Relaxed structures: amorphous Zn63In26Sn11 oxide

A learned potential made each cell by melting and quenching, and DFT then relaxed it at 0 K.

A cell of the glass, with its volume free (In12O57Sn5Zn29), relaxed in r2SCAN+rVV10:
103
Lattice="10.8061 0 0 0 10.8061 0 0 0 10.8061" pbc="T T T"
Zn 9.014 5.113 0.18
In 4.045 5.674 0.62
O 8.529 1.275 0.783
Zn 0.943 6.847 0.779
O 5.875 9.335 0.941
O 3.197 3.756 1.046
Zn 3.863 8.923 0.977
Zn 10.527 2 1.095
O 8.078 6.738 1.129
O 5.784 4.468 1.174
O 5.378 1.506 1.429
Zn 9.036 10.292 1.452
O 8.51 4.093 1.843
O 4.428 7.305 1.873
O 0.251 8.163 2.029
In 7.287 2.249 2.132
Zn 1.184 9.872 2.132
O 10.629 0.321 2.176
Zn 7.026 5.416 2.328
O 1.933 6.043 2.367
O 3.035 9.928 2.444
Zn 4.645 3.368 2.501
Zn 9.127 7.692 2.477
O 0.429 2.852 2.736
O 8.003 9.257 2.686
Zn 4.314 0.595 2.872
In 5.969 8.498 2.91
Zn 9.806 4.159 3.196
In 2.024 4.071 3.276
Zn 3.478 6.737 3.466
O 8.192 1.311 3.731
O 3.481 2.156 3.73
O 6.378 3.483 3.742
O 6.634 6.675 3.699
Zn 0.638 7.058 3.711
O 3.881 4.901 3.937
O 5.711 10.402 3.887
In 10.413 1.276 4.105
O 0.247 5.236 4.233
Zn 7.856 10.268 4.324
O 9.476 7.494 4.406
O 1.483 0.434 4.623
O 4.125 8.238 4.605
Zn 2.546 9.553 4.597
O 9.564 3.15 4.928
Zn 7.648 2.683 5.063
Zn 5.269 4.295 5.197
O 1.264 8.223 5.165
In 7.775 6.777 5.431
O 9.497 10.671 5.469
Sn 2.674 1.741 5.601
Zn 10.202 8.883 5.625
O 1.727 3.569 5.655
O 7.269 8.846 5.844
In 5.331 9.891 5.867
Sn 10.664 4.47 6.068
Zn 4.522 7.071 6.095
O 5.985 5.806 6.35
O 3.558 0 6.41
O 4.212 2.936 6.447
O 8.905 5.485 6.662
O 7.032 3.222 6.808
Zn 8.434 0.493 6.938
O 6.491 0.61 6.852
Zn 1.425 7.402 6.922
Zn 2.876 4.388 7.21
O 3.207 6.303 7.285
O 1.613 1.255 7.354
O 10.158 3.167 7.53
O 0.608 5.731 7.487
O 10.125 8.366 7.515
O 5.001 8.498 7.472
Sn 5.591 2.221 7.801
Zn 6.981 8.822 7.796
Zn 8.459 3.873 7.93
O 1.895 8.885 8.228
Zn 9.6 6.64 8.289
Sn 2.753 10.722 8.429
O 9.624 0.633 8.452
In 6.23 5.697 8.461
O 7.709 7.236 8.679
Sn 0.43 2.082 8.792
O 2.031 3.555 8.829
In 3.624 7.702 8.94
O 5.012 3.931 8.953
O 4.099 1.341 9.069
In 10.648 9.587 9.085
Zn 1.08 5.127 9.413
O 6.964 9.951 9.358
O 6.667 1.841 9.536
O 7.761 4.592 9.543
O 1.199 0.357 9.767
Zn 8.249 0.639 9.806
O 5.237 6.766 9.959
O 3.772 9.669 9.976
Zn 3.437 3.043 10.074
O 10.446 6.145 10.19
O 2.421 6.514 10.287
O 10.585 3.073 10.375
In 5.475 0.21 10.481
Zn 6.392 3.522 10.452
In 7.361 8.187 10.595
O 9.304 9.271 10.616

A cell of the glass, with its volume free (In12O56Sn5Zn28), relaxed in r2SCAN+rVV10:
101
Lattice="10.7766 0 0 0 10.7766 0 0 0 10.7766" pbc="T T T"
O 2.352 7.96 0.03
O 5.515 7.352 0.114
O 10.654 1.279 0.449
Zn 3.726 6.556 0.424
In 8.667 1.861 0.517
Zn 5.842 9.256 0.467
Zn 3.394 0.911 0.945
O 6.6 1.522 1.041
Zn 5.559 3.266 0.983
Zn 9.569 5.502 0.957
Zn 6.905 6.169 0.979
O 8.719 3.744 1.426
O 0.61 4.558 1.393
Zn 8.97 8.812 1.606
O 3.867 2.634 1.744
Zn 2.447 3.972 1.657
O 8.72 0.128 2.046
O 8.552 6.872 1.96
O 5.94 4.819 2.066
In 2.26 8.494 2.129
O 2.284 10.607 2.116
In 0.16 0.194 2.207
O 3.717 7.043 2.307
O 6.661 9.139 2.274
O 0.13 8.852 2.516
Zn 10.284 3.54 2.744
Sn 6.829 0.501 2.833
Zn 7.498 4.045 3.027
O 4.869 0.556 3.297
O 0.077 1.872 3.325
O 2.953 4.396 3.51
In 4.605 5.724 3.614
O 6.905 2.321 3.789
In 4.243 2.583 3.805
Zn 9.479 6.463 3.77
O 9.086 4.591 4.008
Sn 6.9 8.347 4.126
Zn 3.272 10.615 4.128
O 6.545 6.325 4.26
O 2.581 8.807 4.29
Zn 0.519 8.645 4.5
Zn 1.655 5.276 4.599
O 7.244 10.362 4.619
O 0.431 6.715 4.732
O 8.757 8.02 4.765
O 2.795 1.598 4.928
Zn 0.835 1.679 5.027
O 5.225 3.881 5.207
O 0.068 10.393 5.318
O 0.602 3.733 5.468
O 3.477 6.237 5.483
Zn 8.941 0.019 5.569
O 5.565 8.337 5.605
In 6.822 2.396 5.901
Zn 9.429 4.175 5.899
Zn 6.559 5.434 5.982
Sn 3.557 8.206 6.046
O 8.947 1.953 6.071
O 3.834 10.249 6.248
Zn 8.907 7.639 6.619
Zn 4.005 4.797 6.696
Zn 3.522 1.334 6.806
O 7.61 4.07 6.903
In 5.877 9.973 6.926
Zn 0.672 6.65 7.029
O 1.853 8.18 7.001
O 9.667 5.822 7.059
O 7.935 10.081 7.123
In 1.353 3.437 7.324
In 0.816 9.985 7.271
O 1.512 1.253 7.413
O 5.669 1.274 7.352
O 3.426 3.185 7.525
O 5.523 5.493 7.664
O 10.238 8.468 7.898
Zn 9.173 2.042 7.972
O 1.72 5.359 8.064
O 4.593 8.522 8.129
O 7.801 7.693 8.274
O 10.002 0.361 8.555
Zn 6.857 4.031 8.798
Zn 8.953 6.093 8.863
In 5.949 7.052 8.884
Sn 8.728 9.508 8.905
O 0.077 3.089 8.991
O 1.567 10.01 9.31
O 7.898 2.25 9.366
Sn 0.891 1.17 9.517
Zn 3.608 3.403 9.455
Zn 3.349 9.265 9.522
In 6.031 1.106 9.606
O 5.437 3.116 9.83
O 7.022 10.042 9.834
O 7.423 5.525 9.94
In 1.028 4.847 10.013
Zn 0.533 8.235 10.05
O 2.533 1.977 10.241
O 10.399 6.345 10.154
O 9.65 9.05 10.614
O 4.508 10.542 10.555
O 3.04 4.849 10.681

A cell of the glass, with its volume free (In12O57Sn5Zn29), relaxed in r2SCAN+rVV10:
103
Lattice="10.8395 0 0 0 10.8395 0 0 0 10.8395" pbc="T T T"
O 3.687 8.662 0.008
O 2.924 1.084 0.126
O 1.186 7.072 0.148
Sn 4.844 1.388 0.29
O 1.219 9.803 0.487
Zn 5.152 6.338 0.682
O 0.095 4.648 0.929
O 6.464 7.867 0.939
O 5.971 10.799 1.112
O 8.644 6.413 1.25
Zn 1.529 0.74 1.367
O 8.918 0.123 1.508
O 8.477 3.159 1.498
Zn 10.342 9.66 1.525
O 0.167 2.053 1.587
Zn 3.331 4.245 1.618
O 6.165 4.868 1.566
In 2.438 8.221 1.639
In 10.613 6.638 1.7
O 3.577 6.272 1.851
O 4.48 2.409 2.067
Zn 8.234 4.759 2.473
Zn 7.201 7.165 2.622
Zn 9.09 1.691 2.694
Sn 0.414 3.718 2.688
O 0.432 8.368 2.736
In 7.193 10.26 2.676
Zn 5.659 3.667 2.989
O 2.073 0.331 3.204
O 2.263 3.953 3.249
O 8.351 8.649 3.306
O 10.373 5.388 3.41
Zn 3.864 1.157 3.508
Zn 4.316 6.642 3.64
O 3.4 8.387 3.582
O 7.537 5.627 4
O 5.427 0.003 4.071
O 8.216 0.599 4.106
O 10.376 2.577 4.126
O 5.948 7.749 4.243
Zn 9.962 9.055 4.281
Zn 2.087 9.48 4.34
O 6.502 2.881 4.523
O 4.653 4.933 4.484
In 1.009 1.219 4.891
O 2.995 1.988 5.115
Zn 7.749 7.304 5.126
Zn 10.699 6.039 5.193
In 2.945 4.092 5.313
Sn 4.943 9.107 5.33
O 0.481 10.019 5.259
Sn 6.75 1.042 5.408
In 6.438 4.671 5.621
O 9.638 7.621 5.591
O 1.767 5.88 5.762
Zn 9.597 2.966 5.904
O 3.28 10.031 5.917
O 6.613 9.862 6.278
O 10.055 4.725 6.553
O 0.032 1.689 6.71
O 8.084 2.04 6.665
O 4.543 7.581 6.743
Zn 3.559 1.075 6.817
O 7.482 6.166 6.793
O 5.445 1.388 6.949
Zn 2.667 7.162 7.032
Zn 1.086 10.003 7.187
O 2.598 3.41 7.377
Zn 1.038 4.738 7.437
Zn 9.464 8.161 7.377
O 5.615 4.315 7.571
Zn 9.418 0.752 7.845
O 10.166 9.755 8.044
O 2.154 0.599 8.07
In 5.923 6.675 8.132
Zn 6.338 10.216 8.193
In 6.712 2.406 8.319
In 8.939 5.107 8.31
Zn 0.992 2.147 8.421
O 2.258 5.853 8.504
O 1.899 8.6 8.455
In 3.884 4.248 8.896
O 9.608 7.009 8.945
O 7.692 0.558 8.952
O 0.122 3.983 9.077
O 6.733 8.456 9.113
O 8.251 3.422 9.403
O 4.886 10.801 9.483
O 10.375 1.225 9.635
O 7.295 5.792 9.647
O 4.601 6.166 9.671
Zn 2.927 7.243 9.711
Zn 0.213 8.48 9.672
In 2.762 10.263 9.688
O 5.504 2.912 10.022
Zn 1.307 5.123 10.258
Zn 8.884 0.039 10.375
Sn 8.049 7.482 10.415
In 9.934 2.942 10.708
O 2.831 3.991 10.662
Zn 5.552 9.275 10.708
Zn 7.001 4.136 10.814
O 9.389 8.93 10.758

A cell of the glass, with its volume free (In12O57Sn5Zn29), relaxed in r2SCAN+rVV10:
103
Lattice="10.8079 0 0 0 10.8079 0 0 0 10.8079" pbc="T T T"
O 5.436 9.061 0.083
O 8.051 7.41 0.217
In 4.049 1.645 0.311
O 2.367 4.993 0.447
O 5.152 6.355 0.473
O 8.51 10.393 0.475
Zn 1.104 0.683 0.615
O 6.186 1.524 0.733
O 7.494 3.996 0.81
Zn 5.579 4.527 0.779
O 2.456 7.877 0.846
O 2.926 10.679 0.855
Sn 9.651 8.717 1.004
Sn 8.701 5.599 1.254
O 0.487 2.378 1.46
Zn 3.451 6.321 1.578
O 10.396 6.903 1.646
O 0.253 10.026 1.603
In 6.203 7.912 1.669
O 3.348 2.46 2.045
Zn 1.894 3.725 1.971
Zn 6.816 2.556 2.426
In 2.059 9.335 2.374
Zn 7.921 10.631 2.513
O 7.389 6.403 2.587
Zn 9.957 2.69 2.746
O 5.629 4.199 2.73
O 9.608 4.589 2.717
O 8.622 8.855 2.7
O 6.133 9.775 2.943
O 2.046 5.402 2.98
O 8.424 1.536 3.131
O 4.675 7.011 3.087
Zn 0.37 6.37 3.357
Zn 4.815 0.265 3.482
Zn 4.169 3.22 3.615
O 1.588 8.007 3.941
O 3.111 10.425 3.89
O 5.65 1.875 4.037
Sn 6.104 5.754 4.008
Zn 8.839 8.084 4.445
In 3.036 6.51 4.514
O 0.615 0.005 4.719
Zn 2.128 1.186 4.663
O 10.291 2.924 4.712
Zn 9.177 4.631 4.682
O 2.618 2.972 4.848
O 9.859 6.519 4.794
Zn 6.528 9.314 4.807
In 9.59 0.837 4.992
O 4.515 5.131 5.109
O 6.824 7.377 5.12
O 7.319 4.642 5.311
O 8.442 9.83 5.327
Zn 6.68 2.715 5.479
In 1.976 9.4 5.588
O 1.678 5.69 6.039
O 3.579 7.968 6.018
In 0.946 3.647 6.1
O 8.083 1.586 6.291
Zn 3.832 3.808 6.28
O 5.815 10.101 6.48
Zn 10.668 6.595 6.568
O 2.774 0.381 6.693
Zn 7.433 6.415 6.707
O 5.343 2.782 6.932
O 10.041 4.484 7.064
O 0.913 8.292 7.072
Zn 7.699 10.548 7.134
O 0.177 1.796 7.167
Zn 5.065 8.457 7.197
In 4.834 0.843 7.499
O 2.539 3.228 7.621
In 2.579 6.935 7.621
In 9.091 2.719 7.67
O 9.046 6.872 7.707
O 6.432 7.414 8.152
Sn 1.801 1.302 8.289
O 4.181 5.43 8.319
Zn 5.69 4.109 8.378
Zn 10.789 9.15 8.463
O 8.829 9.76 8.503
O 7.585 4.058 8.605
O 6.671 0.91 8.71
Zn 9.256 5.292 8.761
O 3.727 8.287 8.788
O 1.44 5.761 8.897
Zn 8.154 7.964 9.087
O 3.639 0.793 9.202
O 0.701 0.016 9.439
Sn 2.801 4.281 9.402
Zn 5.102 6.979 9.506
Zn 9.559 0.305 9.745
O 9.256 2.179 9.717
O 1.653 2.614 9.922
O 4.632 3.502 10.114
O 10.534 8.145 10.073
Zn 7.373 2.681 10.162
Zn 3.432 9.248 10.428
In 6.632 10.586 10.392
O 10.003 5.036 10.514
Zn 10.682 3.208 10.607
In 0.928 6.565 10.779

A cell of the glass, with its volume free (In12O57Sn5Zn29), relaxed in r2SCAN+rVV10:
103
Lattice="10.9138 0 0 0 10.9138 0 0 0 10.9138" pbc="T T T"
In 2.376 9.253 0.246
In 6.854 4.175 0.448
O 7.408 6.171 0.437
O 1.877 5.226 0.576
O 0.391 9.936 0.729
O 5.6 0.921 0.924
Zn 4.357 2.421 0.945
Sn 9.439 9.26 0.86
Zn 9.742 1.96 1.083
Zn 3.69 5.943 1.247
O 7.418 8.976 1.227
O 9.969 7.394 1.337
O 8.936 0.263 1.406
O 8.556 3.475 1.393
Zn 9.362 5.439 1.429
O 5.1 4.196 1.539
In 1.412 3.466 1.554
O 2.472 7.663 1.559
Zn 0.843 6.697 1.677
O 5.197 7.205 1.871
In 7.003 0.018 2.103
Zn 7.186 7.214 2.253
O 0.344 1.877 2.504
O 2.512 10.283 2.493
Zn 0.604 10.823 2.475
O 0.223 5.007 2.593
O 3.248 2.6 2.658
O 8.228 5.601 3.138
Zn 7.88 3.594 3.248
O 3.405 5.454 3.32
Zn 2.637 8.504 3.258
O 6.258 2.607 3.435
Sn 4.684 3.896 3.598
In 3.374 0.755 3.663
O 10.396 9.711 3.71
Zn 4.861 6.976 3.823
O 6.74 8.01 4.048
O 7.315 0.019 4.16
Zn 10.132 4.855 4.248
Zn 1.77 5.484 4.257
O 1.349 7.393 4.346
Zn 0.268 2.27 4.436
O 9.245 3.146 4.521
O 5.76 5.315 4.628
O 4.016 8.583 4.581
Zn 9.066 10.689 4.887
O 1.829 1.048 5.025
In 7.615 6.445 4.986
Zn 5.866 9.508 5.017
O 4.83 0.4 5.088
Zn 6.438 1.569 5.055
Sn 10.601 8.233 5.075
O 0.946 4.039 5.165
O 9.777 6.395 5.397
O 4.382 3.122 5.528
O 10.211 1.033 5.949
O 9 9.042 5.986
Zn 2.85 8.722 6.098
Zn 9.035 2.633 6.371
Zn 5.79 4.325 6.45
O 0.859 9.084 6.559
Sn 1.049 0.317 6.734
In 3.849 1.498 6.714
O 7.037 2.589 6.677
O 7.35 5.725 6.894
O 6.092 8.965 6.877
Zn 1.069 3.901 7.069
O 2.978 10.521 7.169
Zn 9.36 5.647 7.265
O 3.853 7.794 7.429
O 1.89 2.123 7.586
O 9.963 3.835 7.583
Zn 5.756 6.895 7.566
O 4.632 5.16 7.756
In 7.953 8.977 7.822
O 7.96 0.167 7.944
Zn 4.607 9.549 8.064
O 9.573 7.314 8.203
O 1.434 5.313 8.271
O 5.105 0.912 8.436
O 0.402 0.017 8.646
Sn 6.935 1.784 8.556
In 0.14 8.723 8.65
In 3.063 6.468 8.697
O 6.904 7.604 9.076
Zn 9.482 0.397 9.209
Zn 4.436 4.184 9.419
Zn 9.829 3.518 9.521
O 6.229 3.37 9.582
In 1.785 1.664 9.655
O 8.609 2.024 9.719
O 1.569 7.759 9.731
O 9.282 9.397 9.741
Zn 8.51 6.653 9.772
Zn 0.721 5.691 10.004
O 4.474 9.171 10.06
Zn 4.697 0.186 10.312
O 9.797 5.265 10.333
O 4.38 6.076 10.279
O 3.291 2.973 10.355
O 2.809 0.277 10.678
O 0.272 2.624 10.729
In 5.745 7.672 10.821

A cell of the glass, with its volume free (In12O57Sn5Zn29), relaxed in r2SCAN+rVV10:
103
Lattice="10.9324 0 0 0 10.9324 0 0 0 10.9324" pbc="T T T"
O 3.272 0.747 0.096
O 5.789 0.969 0.279
Zn 10.579 7.839 0.335
In 4.25 2.584 0.511
In 10.65 3.142 0.587
O 10.891 9.746 0.666
Sn 4.594 10.168 0.75
Zn 1.604 0.008 0.768
O 2.875 9.046 1.045
In 7.556 0.375 1.229
O 5.736 3.869 1.248
Sn 7.731 4.249 1.165
O 9.652 4.899 1.229
O 8.662 2.345 1.359
Zn 7.718 7.909 1.433
O 6.458 9.423 1.483
O 3.129 5.65 1.742
O 7.027 6.089 1.757
Zn 5.136 5.829 2.086
O 1.135 3.773 2.181
O 0.486 7.279 2.211
Zn 0.157 5.426 2.33
Zn 10.635 10.195 2.519
O 3.681 2.61 2.552
In 2.61 7.6 2.631
O 4.444 10.515 2.742
O 8.886 0.105 2.832
O 1.403 0.282 2.81
O 6.668 1.527 3.193
Zn 5.658 3.175 3.155
O 4.634 7.36 3.152
Zn 5.661 8.883 3.249
Zn 1.14 2.075 3.296
Sn 2.9 4.303 3.332
O 7.716 3.97 3.358
O 8.229 7.879 3.371
Sn 8.583 2.081 3.593
Zn 10.134 7.408 3.733
Zn 7.605 5.956 3.757
Zn 2.91 10.617 3.91
O 4.789 4.692 3.989
O 10.398 2.643 4.139
Zn 5.467 0.509 4.172
O 10.431 9.251 4.203
O 2.003 5.846 4.377
O 2.593 8.689 4.459
In 8.45 9.751 4.692
O 2.016 3.123 4.834
O 9.923 5.848 4.864
O 6.348 9.742 4.851
Zn 1.009 9.392 5.265
O 4.011 0.524 5.408
O 8.703 0.879 5.387
In 0.448 4.487 5.547
O 6.85 6.203 5.564
Zn 10.579 1.509 5.854
Zn 5.295 5.101 5.852
In 2.826 7.12 5.976
O 1.073 0.232 6.079
Zn 2.948 1.942 6.139
Zn 6.441 8.083 6.066
Zn 8.713 6.532 6.284
O 8.412 8.458 6.432
O 4.484 3.498 6.669
Zn 5.147 10.543 6.816
O 10.459 3.164 6.895
O 1.211 8.141 6.861
O 4.682 8.645 6.88
O 1.518 5.416 7.205
O 4.196 6.125 7.272
Zn 8.37 0.888 7.361
Zn 5.784 2.554 7.625
O 7.61 2.621 7.701
O 7.055 10.434 7.699
In 0.608 10.05 7.843
O 2.303 2.235 7.967
O 9.284 5.938 8.041
In 3.097 4.296 8.075
O 4.881 0.99 8.246
O 10.145 0.674 8.296
In 0.275 6.772 8.302
In 9.058 3.867 8.422
Zn 0.501 2.249 8.637
O 6.818 7.357 8.601
Sn 4.889 7.743 8.665
In 8.251 8.958 8.697
O 10.301 8.683 8.802
Zn 3.13 0.752 9.035
O 2.172 10.005 9.129
Zn 6.278 0.159 9.41
O 10.784 3.827 9.577
Zn 7.994 6.25 9.739
O 5.081 9.453 9.826
O 3.668 6.986 9.947
O 3.324 3.951 10.11
O 7.734 4.416 10.072
Zn 2.307 8.423 10.206
O 8.142 10.643 10.232
Zn 10.028 0.06 10.283
O 1.051 6.826 10.265
O 8.706 7.711 10.739
O 0.448 1.383 10.779
Zn 2.569 5.591 10.809
